Relaxed structures from a DFT study of interstitial H at the basal ⟨a⟩ edge dislocation in Co (P63/mmc)

They can include metastable forms and reference structures, such as a clean host or a free molecule. Learned potentials proposed many of the starting structures, and made any amorphous part.

The defect in the dipole's cell (Co744H, net moment 1234.6 μB), relaxed in RPBE with the first 494 atoms held:
745
Lattice="39.1538 0 0 0.0682 24.4975 2.1788 0 0 8.7151" pbc="T T T"
Co 9.427 5.296 0.511
Co 12.111 5.293 0.528
Co 4.012 5.225 0.642
Co 6.728 5.303 0.561
Co 14.832 5.261 0.603
Co 38.115 0.956 0.746
Co 1.569 1.085 0.725
Co 4.181 1.202 0.7
Co 6.795 1.272 0.68
Co 9.428 1.291 0.673
Co 12.07 1.279 0.676
Co 27.77 4.785 0.712
Co 30.311 4.782 0.713
Co 32.853 4.818 0.712
Co 35.397 4.888 0.71
Co 37.952 4.985 0.704
Co 1.378 5.101 0.686
Co 17.511 5.135 0.667
Co 32.924 0.762 0.779
Co 35.516 0.841 0.763
Co 5.88 9.446 0.857
Co 10.704 9.447 0.927
Co 8.297 9.457 0.914
Co 13.114 9.45 0.887
Co 8.098 3.301 1.234
Co 10.758 3.294 1.22
Co 2.815 3.167 1.345
Co 5.452 3.277 1.287
Co 13.414 3.287 1.257
Co 31.605 2.765 1.446
Co 34.178 2.823 1.438
Co 36.756 2.914 1.421
Co 0.197 3.033 1.391
Co 26.546 6.84 1.409
Co 29.05 6.818 1.407
Co 31.555 6.834 1.409
Co 24.046 6.899 1.417
Co 34.058 6.886 1.416
Co 21.556 6.989 1.432
Co 36.555 6.968 1.428
Co 39.034 7.077 1.449
Co 26.615 10.937 1.364
Co 29.065 10.918 1.356
Co 31.516 10.929 1.363
Co 33.972 10.98 1.388
Co 36.426 11.074 1.426
Co 36.335 15.195 1.408
Co 19.091 7.109 1.463
Co 2.326 7.209 1.496
Co 16.668 7.256 1.538
Co 38.873 11.199 1.466
Co 2.159 11.333 1.507
Co 16.831 11.371 1.524
Co 38.774 15.333 1.453
Co 2.073 15.455 1.482
Co 4.541 15.55 1.504
Co 7.018 15.61 1.521
Co 9.498 15.634 1.53
Co 11.977 15.621 1.527
Co 4.726 7.351 1.606
Co 4.603 11.448 1.552
Co 7.053 11.51 1.598
Co 9.497 11.519 1.625
Co 11.937 11.513 1.614
Co 14.385 11.471 1.573
Co 7.105 7.394 1.748
Co 14.284 7.38 1.679
Co 9.499 7.357 1.81
Co 11.901 7.366 1.789
Co 8.084 5.301 2.708
Co 10.768 5.293 2.689
Co 13.466 5.29 2.739
Co 31.512 12.983 2.747
Co 33.857 17.119 2.71
Co 2.685 5.163 2.847
Co 16.184 5.202 2.819
Co 5.364 5.279 2.782
Co 24.104 8.946 2.848
Co 26.58 8.887 2.831
Co 29.059 8.865 2.824
Co 31.539 8.88 2.83
Co 34.017 8.931 2.846
Co 33.962 13.03 2.791
Co 36.408 13.135 2.837
Co 36.248 17.255 2.838
Co 36.815 0.895 2.934
Co 0.264 1.021 2.915
Co 2.875 1.147 2.892
Co 5.487 1.244 2.867
Co 8.109 1.286 2.854
Co 10.75 1.288 2.852
Co 13.384 1.26 2.861
Co 29.041 4.779 2.891
Co 31.582 4.795 2.891
Co 34.124 4.849 2.89
Co 36.673 4.933 2.886
Co 0.084 5.042 2.875
Co 21.639 9.041 2.872
Co 36.488 9.019 2.867
Co 38.945 9.135 2.894
Co 19.189 9.169 2.905
Co 2.234 9.27 2.934
Co 38.848 13.268 2.879
Co 2.138 13.397 2.919
Co 38.682 17.392 2.898
Co 2 17.507 2.923
Co 4.494 17.596 2.936
Co 6.996 17.656 2.944
Co 9.501 17.681 2.947
Co 12.005 17.668 2.946
Co 1.774 21.559 2.94
Co 4.356 21.657 2.92
Co 6.929 21.723 2.91
Co 12.077 21.736 2.91
Co 9.502 21.751 2.907
Co 31.626 0.739 2.966
Co 34.22 0.796 2.95
Co 16.754 9.315 2.956
Co 4.665 9.403 2.997
Co 14.325 9.43 3.032
Co 4.591 13.5 2.958
Co 14.402 13.522 2.971
Co 7.047 13.562 2.987
Co 9.499 13.581 2.998
Co 11.949 13.57 2.994
Co 35.703 21.3 3.024
Co 38.328 21.434 2.974
Co 9.501 9.449 3.107
Co 7.091 9.462 3.068
Co 11.908 9.45 3.091
Co 33.064 21.208 3.083
Co 6.774 3.299 3.437
Co 9.428 3.297 3.399
Co 12.088 3.293 3.412
Co 1.503 3.099 3.549
Co 4.133 3.23 3.496
Co 14.736 3.26 3.465
Co 27.841 10.923 3.537
Co 30.29 10.92 3.536
Co 32.691 15.043 3.48
Co 30.319 2.752 3.626
Co 32.892 2.789 3.622
Co 35.466 2.864 3.609
Co 38.051 2.971 3.586
Co 27.798 6.824 3.586
Co 30.302 6.821 3.586
Co 22.799 6.94 3.602
Co 25.295 6.865 3.591
Co 32.807 6.855 3.591
Co 35.308 6.923 3.6
Co 20.319 7.046 3.622
Co 37.798 7.02 3.615
Co 1.109 7.141 3.646
Co 32.744 10.949 3.552
Co 35.2 11.022 3.585
Co 37.65 11.134 3.625
Co 35.12 15.127 3.555
Co 37.553 15.265 3.612
Co 0.845 15.397 3.647
Co 3.142 19.59 3.646
Co 5.689 19.667 3.643
Co 8.231 19.712 3.642
Co 10.772 19.718 3.642
Co 36.955 23.383 3.635
Co 0.411 23.512 3.613
Co 3.012 23.633 3.595
Co 5.606 23.722 3.579
Co 8.2 23.768 3.565
Co 10.802 23.773 3.561
Co 17.873 7.18 3.671
Co 3.531 7.281 3.721
Co 0.939 11.266 3.665
Co 3.38 11.396 3.708
Co 15.61 11.429 3.727
Co 3.305 15.506 3.672
Co 5.779 15.585 3.692
Co 8.258 15.627 3.706
Co 10.738 15.632 3.709
Co 13.216 15.601 3.699
Co 34.491 19.244 3.732
Co 37.147 19.369 3.677
Co 0.583 19.487 3.654
Co 34.343 23.275 3.661
Co 15.473 7.331 3.782
Co 5.828 11.487 3.755
Co 8.277 11.519 3.794
Co 10.717 11.517 3.803
Co 13.16 11.499 3.775
Co 5.916 7.396 3.861
Co 13.095 7.382 3.925
Co 8.299 7.373 3.97
Co 10.701 7.354 3.988
Co 32.668 17.101 4.815
Co 6.728 5.302 4.919
Co 9.427 5.296 4.868
Co 12.111 5.294 4.886
Co 30.29 12.98 4.912
Co 32.736 12.999 4.946
Co 6.795 1.272 5.037
Co 9.428 1.291 5.031
Co 12.07 1.279 5.034
Co 1.378 5.101 5.043
Co 17.511 5.135 5.024
Co 4.011 5.226 4.999
Co 14.831 5.261 4.96
Co 25.342 8.911 5.017
Co 27.82 8.871 5.004
Co 30.299 8.868 5.004
Co 32.779 8.901 5.016
Co 22.87 8.989 5.038
Co 35.254 8.971 5.035
Co 35.186 13.076 4.993
Co 37.628 13.2 5.037
Co 35.048 17.182 4.961
Co 32.924 0.762 5.137
Co 35.516 0.841 5.121
Co 38.115 0.956 5.104
Co 1.569 1.085 5.083
Co 4.181 1.202 5.058
Co 27.77 4.785 5.07
Co 30.311 4.782 5.07
Co 32.853 4.818 5.07
Co 35.397 4.888 5.068
Co 37.952 4.985 5.061
Co 20.412 9.102 5.065
Co 37.719 9.074 5.058
Co 1.014 9.201 5.09
Co 17.97 9.241 5.106
Co 3.45 9.34 5.14
Co 0.915 13.334 5.078
Co 3.363 13.453 5.117
Co 37.459 17.326 5.054
Co 0.76 17.452 5.092
Co 3.245 17.555 5.109
Co 5.744 17.63 5.119
Co 8.248 17.673 5.125
Co 10.753 17.679 5.126
Co 0.477 21.499 5.134
Co 3.067 21.612 5.108
Co 5.642 21.695 5.093
Co 8.215 21.742 5.087
Co 10.789 21.749 5.087
Co 5.88 9.446 5.214
Co 15.539 9.382 5.171
Co 13.114 9.45 5.245
Co 5.819 13.536 5.153
Co 8.274 13.576 5.174
Co 10.724 13.579 5.176
Co 13.175 13.552 5.164
Co 34.384 21.243 5.232
Co 37.018 21.367 5.176
Co 10.704 9.447 5.285
Co 8.297 9.457 5.272
Co 5.452 3.278 5.645
Co 8.099 3.301 5.591
Co 10.759 3.294 5.577
Co 13.414 3.287 5.615
Co 31.482 15.04 5.63
Co 0.197 3.033 5.748
Co 2.815 3.167 5.703
Co 26.615 10.937 5.722
Co 29.065 10.918 5.714
Co 31.516 10.929 5.72
Co 33.972 10.98 5.746
Co 33.904 15.072 5.696
Co 6.902 23.75 5.75
Co 9.5 23.775 5.739
Co 12.103 23.761 5.744
Co 31.605 2.765 5.803
Co 34.178 2.823 5.795
Co 36.756 2.914 5.778
Co 26.546 6.84 5.767
Co 29.05 6.818 5.765
Co 31.555 6.834 5.767
Co 24.046 6.899 5.774
Co 34.058 6.886 5.774
Co 21.556 6.989 5.789
Co 36.555 6.968 5.786
Co 19.091 7.109 5.82
Co 39.034 7.077 5.806
Co 36.426 11.074 5.784
Co 38.873 11.199 5.823
Co 36.335 15.195 5.766
Co 38.774 15.333 5.81
Co 2.073 15.455 5.839
Co 38.447 19.429 5.842
Co 1.865 19.542 5.828
Co 4.416 19.633 5.823
Co 6.96 19.694 5.821
Co 9.501 19.72 5.82
Co 12.043 19.706 5.822
Co 33.036 23.24 5.85
Co 35.649 23.324 5.827
Co 38.261 23.447 5.803
Co 1.712 23.575 5.783
Co 4.309 23.683 5.766
Co 2.326 7.209 5.854
Co 16.668 7.256 5.895
Co 2.159 11.333 5.865
Co 4.603 11.448 5.91
Co 16.831 11.371 5.882
Co 14.385 11.471 5.93
Co 4.541 15.55 5.861
Co 7.018 15.61 5.879
Co 9.498 15.634 5.888
Co 11.977 15.621 5.884
Co 35.831 19.305 5.878
Co 4.726 7.352 5.964
Co 14.284 7.38 6.036
Co 7.053 11.51 5.956
Co 9.497 11.519 5.982
Co 11.937 11.513 5.972
Co 33.129 19.204 5.953
Co 7.105 7.393 6.106
Co 11.901 7.366 6.147
Co 9.498 7.357 6.167
Co 10.768 5.293 7.047
Co 5.364 5.28 7.14
Co 8.084 5.301 7.065
Co 13.467 5.29 7.097
Co 31.512 12.983 7.104
Co 33.962 13.03 7.148
Co 33.857 17.12 7.067
Co 2.875 1.147 7.249
Co 5.487 1.244 7.225
Co 8.109 1.286 7.211
Co 10.75 1.288 7.21
Co 13.385 1.26 7.218
Co 29.041 4.779 7.249
Co 31.582 4.795 7.249
Co 34.124 4.849 7.248
Co 36.673 4.933 7.244
Co 0.084 5.042 7.233
Co 2.685 5.163 7.205
Co 16.184 5.202 7.176
Co 24.104 8.946 7.205
Co 26.58 8.887 7.188
Co 29.059 8.865 7.181
Co 31.539 8.88 7.188
Co 34.017 8.931 7.204
Co 21.639 9.041 7.229
Co 36.488 9.019 7.225
Co 36.408 13.135 7.194
Co 38.848 13.268 7.237
Co 36.248 17.255 7.195
Co 31.626 0.739 7.323
Co 34.22 0.796 7.308
Co 36.815 0.895 7.292
Co 0.264 1.021 7.273
Co 38.945 9.135 7.252
Co 19.189 9.169 7.262
Co 2.234 9.27 7.291
Co 16.754 9.314 7.314
Co 2.138 13.397 7.276
Co 4.591 13.5 7.315
Co 14.402 13.522 7.328
Co 7.047 13.562 7.345
Co 38.682 17.392 7.256
Co 2 17.507 7.28
Co 4.494 17.596 7.293
Co 6.996 17.656 7.302
Co 9.501 17.681 7.305
Co 12.005 17.668 7.304
Co 38.328 21.434 7.332
Co 1.774 21.558 7.298
Co 4.356 21.658 7.278
Co 6.929 21.723 7.268
Co 12.077 21.736 7.267
Co 9.502 21.751 7.265
Co 4.665 9.403 7.354
Co 14.325 9.43 7.389
Co 7.091 9.461 7.426
Co 11.908 9.45 7.449
Co 9.499 13.581 7.356
Co 11.949 13.57 7.351
Co 33.064 21.208 7.441
Co 35.703 21.3 7.382
Co 9.501 9.449 7.464
Co 6.773 3.299 7.794
Co 9.428 3.296 7.756
Co 12.088 3.293 7.769
Co 14.736 3.26 7.823
Co 32.691 15.043 7.838
Co 38.051 2.971 7.944
Co 1.503 3.099 7.906
Co 4.133 3.23 7.853
Co 27.798 6.824 7.944
Co 30.302 6.821 7.944
Co 25.295 6.865 7.948
Co 32.807 6.855 7.948
Co 27.841 10.923 7.894
Co 30.29 10.92 7.894
Co 32.744 10.949 7.909
Co 35.2 11.022 7.943
Co 35.12 15.127 7.912
Co 5.605 23.722 7.937
Co 8.2 23.768 7.922
Co 10.802 23.773 7.919
Co 30.319 2.752 7.983
Co 32.892 2.789 7.979
Co 35.466 2.864 7.967
Co 22.799 6.94 7.959
Co 35.308 6.923 7.958
Co 20.319 7.046 7.98
Co 37.798 7.02 7.973
Co 1.109 7.141 8.003
Co 17.873 7.18 8.028
Co 37.65 11.134 7.982
Co 0.939 11.266 8.022
Co 37.553 15.265 7.969
Co 0.845 15.397 8.005
Co 3.305 15.506 8.03
Co 5.779 15.585 8.049
Co 37.147 19.368 8.035
Co 0.583 19.487 8.012
Co 3.142 19.59 8.003
Co 5.689 19.667 8
Co 8.231 19.712 7.999
Co 10.772 19.718 8
Co 34.343 23.275 8.018
Co 36.955 23.383 7.993
Co 0.411 23.512 7.971
Co 3.012 23.633 7.953
Co 3.531 7.281 8.078
Co 15.473 7.33 8.139
Co 3.38 11.396 8.066
Co 15.61 11.429 8.085
Co 5.828 11.487 8.112
Co 13.16 11.5 8.132
Co 8.258 15.627 8.063
Co 10.738 15.632 8.067
Co 13.216 15.601 8.056
Co 34.491 19.245 8.09
Co 5.916 7.397 8.218
Co 8.276 11.519 8.152
Co 10.717 11.517 8.16
Co 8.298 7.372 8.327
Co 10.701 7.354 8.346
Co 13.095 7.382 8.282
Co 32.668 17.101 9.172
Co 30.29 12.98 9.269
Co 32.736 12.999 9.303
Co 35.186 13.076 9.35
Co 35.048 17.182 9.318
Co 25.342 8.911 9.374
Co 27.82 8.871 9.362
Co 30.299 8.868 9.361
Co 32.779 8.901 9.373
Co 22.87 8.989 9.395
Co 35.254 8.971 9.392
Co 20.412 9.102 9.423
Co 37.719 9.074 9.416
Co 1.014 9.201 9.448
Co 37.628 13.2 9.395
Co 0.915 13.334 9.435
Co 37.459 17.326 9.411
Co 0.76 17.452 9.449
Co 5.642 21.695 9.45
Co 8.215 21.742 9.444
Co 10.789 21.749 9.444
Co 17.97 9.241 9.464
Co 3.45 9.34 9.498
Co 15.539 9.382 9.529
Co 3.363 13.453 9.475
Co 5.819 13.536 9.511
Co 8.274 13.576 9.531
Co 10.724 13.579 9.534
Co 13.175 13.551 9.521
Co 3.245 17.555 9.466
Co 5.744 17.63 9.477
Co 8.248 17.673 9.482
Co 10.753 17.679 9.484
Co 37.018 21.367 9.533
Co 0.477 21.499 9.492
Co 3.066 21.612 9.465
Co 34.384 21.243 9.589
Co 31.482 15.04 9.988
Co 33.904 15.072 10.053
Co 1.712 23.575 10.14
Co 4.309 23.683 10.124
Co 6.902 23.75 10.108
Co 9.5 23.776 10.097
Co 12.103 23.761 10.102
Co 35.831 19.305 10.236
Co 38.447 19.429 10.2
Co 1.865 19.542 10.185
Co 4.416 19.632 10.18
Co 6.96 19.694 10.178
Co 9.501 19.72 10.178
Co 12.043 19.706 10.179
Co 33.036 23.24 10.207
Co 35.649 23.324 10.184
Co 38.261 23.447 10.16
Co 33.129 19.204 10.31
Co 19.924 0.988 0.743
Co 17.309 1.121 0.719
Co 14.694 1.227 0.692
Co 25.227 4.829 0.71
Co 22.678 4.905 0.706
Co 20.113 5.01 0.695
Co 27.726 0.732 0.792
Co 30.328 0.727 0.792
Co 25.129 0.777 0.778
Co 22.531 0.864 0.762
Co 16.056 3.208 1.317
Co 29.032 2.749 1.447
Co 23.881 2.839 1.432
Co 26.457 2.775 1.444
Co 21.296 2.939 1.409
Co 18.688 3.069 1.371
Co 24.162 10.994 1.391
Co 21.711 11.097 1.433
Co 21.815 15.218 1.412
Co 19.269 11.233 1.478
Co 19.377 15.363 1.46
Co 16.923 15.484 1.49
Co 14.454 15.571 1.511
Co 29.078 17.145 2.542
Co 26.679 17.127 2.581
Co 31.477 17.116 2.581
Co 26.629 12.99 2.747
Co 29.07 12.981 2.728
Co 24.301 17.123 2.706
Co 24.18 13.043 2.792
Co 21.735 13.157 2.841
Co 21.911 17.277 2.839
Co 21.229 0.924 2.933
Co 18.617 1.056 2.911
Co 16.001 1.18 2.883
Co 26.499 4.803 2.89
Co 23.953 4.863 2.887
Co 21.398 4.954 2.88
Co 18.818 5.071 2.863
Co 19.297 13.3 2.887
Co 16.854 13.429 2.931
Co 19.476 17.425 2.905
Co 17.001 17.535 2.928
Co 14.507 17.618 2.94
Co 17.232 21.589 2.939
Co 14.651 21.681 2.919
Co 29.027 0.725 2.973
Co 23.83 0.817 2.95
Co 26.426 0.75 2.965
Co 22.466 21.348 2.98
Co 19.828 21.47 2.969
Co 25.113 21.229 3.075
Co 27.759 21.207 3.128
Co 30.417 21.201 3.128
Co 30.278 15.046 3.431
Co 27.871 15.052 3.431
Co 17.374 3.14 3.524
Co 25.459 15.053 3.482
Co 25.17 2.803 3.618
Co 27.745 2.756 3.625
Co 22.59 2.885 3.601
Co 19.995 3.001 3.571
Co 22.935 11.041 3.59
Co 25.389 10.96 3.554
Co 20.489 11.162 3.634
Co 23.03 15.138 3.556
Co 20.598 15.292 3.617
Co 15.859 19.617 3.648
Co 13.314 19.684 3.644
Co 21.212 23.414 3.631
Co 18.599 23.546 3.609
Co 13.402 23.739 3.573
Co 15.997 23.663 3.59
Co 18.05 11.304 3.68
Co 18.152 15.428 3.654
Co 15.69 15.532 3.68
Co 23.71 19.237 3.728
Co 20.985 19.385 3.666
Co 18.418 19.519 3.658
Co 26.453 23.23 3.678
Co 29.09 23.21 3.682
Co 31.727 23.219 3.678
Co 23.837 23.3 3.659
Co 26.396 19.209 3.812
Co 29.084 19.205 3.847
Co 31.769 19.196 3.812
H 22.416 20.325 4.453
Co 27.874 17.142 4.73
Co 30.279 17.136 4.73
Co 25.483 17.118 4.813
Co 25.405 13.01 4.947
Co 27.85 12.984 4.912
Co 14.694 1.227 5.049
Co 22.956 13.094 4.996
Co 20.516 13.228 5.043
Co 23.104 17.184 4.962
Co 25.128 0.777 5.137
Co 22.53 0.865 5.122
Co 19.924 0.988 5.101
Co 17.309 1.121 5.076
Co 25.227 4.829 5.068
Co 22.678 4.905 5.063
Co 20.112 5.01 5.052
Co 18.076 13.368 5.088
Co 15.628 13.481 5.131
Co 20.695 17.351 5.062
Co 18.239 17.482 5.097
Co 13.256 17.647 5.122
Co 15.755 17.58 5.114
Co 18.53 21.53 5.133
Co 15.94 21.639 5.106
Co 13.364 21.713 5.092
Co 27.726 0.733 5.15
Co 30.327 0.727 5.15
Co 23.808 21.276 5.243
Co 21.125 21.409 5.188
Co 26.434 21.211 5.286
Co 29.088 21.205 5.314
Co 31.742 21.198 5.288
Co 26.666 15.049 5.63
Co 29.074 15.052 5.603
Co 18.688 3.069 5.728
Co 16.056 3.208 5.674
Co 24.162 10.995 5.749
Co 24.246 15.087 5.698
Co 29.032 2.749 5.805
Co 23.882 2.84 5.79
Co 26.457 2.774 5.802
Co 21.295 2.94 5.766
Co 21.711 11.098 5.791
Co 19.269 11.232 5.836
Co 21.813 15.212 5.772
Co 19.376 15.363 5.817
Co 16.923 15.484 5.847
Co 19.705 19.454 5.849
Co 17.136 19.571 5.831
Co 14.586 19.655 5.825
Co 22.526 23.353 5.828
Co 19.906 23.477 5.799
Co 17.298 23.608 5.778
Co 14.699 23.706 5.76
Co 14.454 15.571 5.869
Co 22.337 19.294 5.923
Co 27.77 23.217 5.86
Co 30.411 23.21 5.86
Co 25.142 23.254 5.851
Co 25.055 19.217 5.967
Co 27.745 19.207 6.017
Co 30.423 19.201 6.016
Co 26.675 17.125 6.937
Co 29.076 17.146 6.899
Co 31.476 17.116 6.939
Co 26.629 12.991 7.104
Co 29.07 12.981 7.086
Co 24.294 17.139 7.067
Co 16.001 1.18 7.241
Co 26.499 4.803 7.248
Co 23.953 4.863 7.245
Co 21.398 4.955 7.238
Co 18.818 5.071 7.22
Co 24.179 13.045 7.151
Co 21.735 13.157 7.2
Co 19.297 13.298 7.244
Co 21.902 17.269 7.206
Co 26.426 0.749 7.323
Co 29.027 0.725 7.331
Co 23.83 0.815 7.307
Co 21.228 0.923 7.289
Co 18.617 1.055 7.268
Co 16.853 13.429 7.289
Co 19.471 17.421 7.263
Co 16.999 17.535 7.286
Co 14.506 17.618 7.298
Co 19.829 21.465 7.334
Co 17.232 21.589 7.296
Co 14.651 21.681 7.276
Co 25.112 21.224 7.442
Co 22.464 21.327 7.39
Co 27.758 21.207 7.485
Co 30.416 21.201 7.486
Co 30.277 15.047 7.789
Co 25.458 15.055 7.838
Co 27.87 15.051 7.789
Co 19.995 3.001 7.928
Co 17.375 3.14 7.881
Co 22.936 11.041 7.947
Co 25.389 10.96 7.911
Co 23.03 15.144 7.916
Co 13.402 23.739 7.93
Co 15.997 23.663 7.947
Co 25.17 2.803 7.976
Co 27.745 2.756 7.983
Co 22.59 2.885 7.958
Co 20.489 11.162 7.992
Co 18.05 11.303 8.037
Co 20.595 15.288 7.977
Co 18.151 15.427 8.013
Co 15.69 15.532 8.038
Co 21.007 19.395 8.04
Co 18.417 19.517 8.014
Co 15.859 19.616 8.006
Co 13.314 19.685 8.002
Co 26.453 23.23 8.035
Co 29.09 23.21 8.04
Co 31.727 23.219 8.035
Co 23.833 23.295 8.017
Co 21.213 23.412 7.989
Co 18.6 23.546 7.966
Co 23.673 19.265 8.096
Co 26.4 19.205 8.174
Co 29.084 19.205 8.204
Co 31.77 19.196 8.169
Co 27.875 17.141 9.087
Co 30.28 17.136 9.087
Co 25.487 17.111 9.171
Co 25.405 13.01 9.304
Co 27.85 12.984 9.269
Co 23.109 17.201 9.321
Co 22.955 13.093 9.354
Co 20.516 13.227 9.402
Co 18.076 13.368 9.446
Co 20.695 17.353 9.417
Co 13.364 21.713 9.449
Co 15.628 13.481 9.489
Co 18.24 17.481 9.456
Co 13.256 17.646 9.48
Co 15.755 17.58 9.472
Co 21.141 21.394 9.528
Co 18.527 21.53 9.491
Co 15.94 21.639 9.464
Co 26.432 21.207 9.646
Co 31.742 21.198 9.646
Co 23.79 21.261 9.582
Co 29.087 21.205 9.671
Co 26.666 15.048 9.988
Co 29.074 15.052 9.96
Co 24.245 15.082 10.053
Co 17.297 23.608 10.135
Co 14.699 23.706 10.118
Co 22.327 19.325 10.228
Co 19.706 19.46 10.2
Co 17.136 19.57 10.188
Co 14.586 19.655 10.182
Co 27.769 23.215 10.217
Co 30.411 23.21 10.218
Co 22.524 23.348 10.179
Co 25.141 23.255 10.205
Co 19.906 23.479 10.154
Co 25.037 19.215 10.31
Co 27.746 19.206 10.375
Co 30.423 19.201 10.373
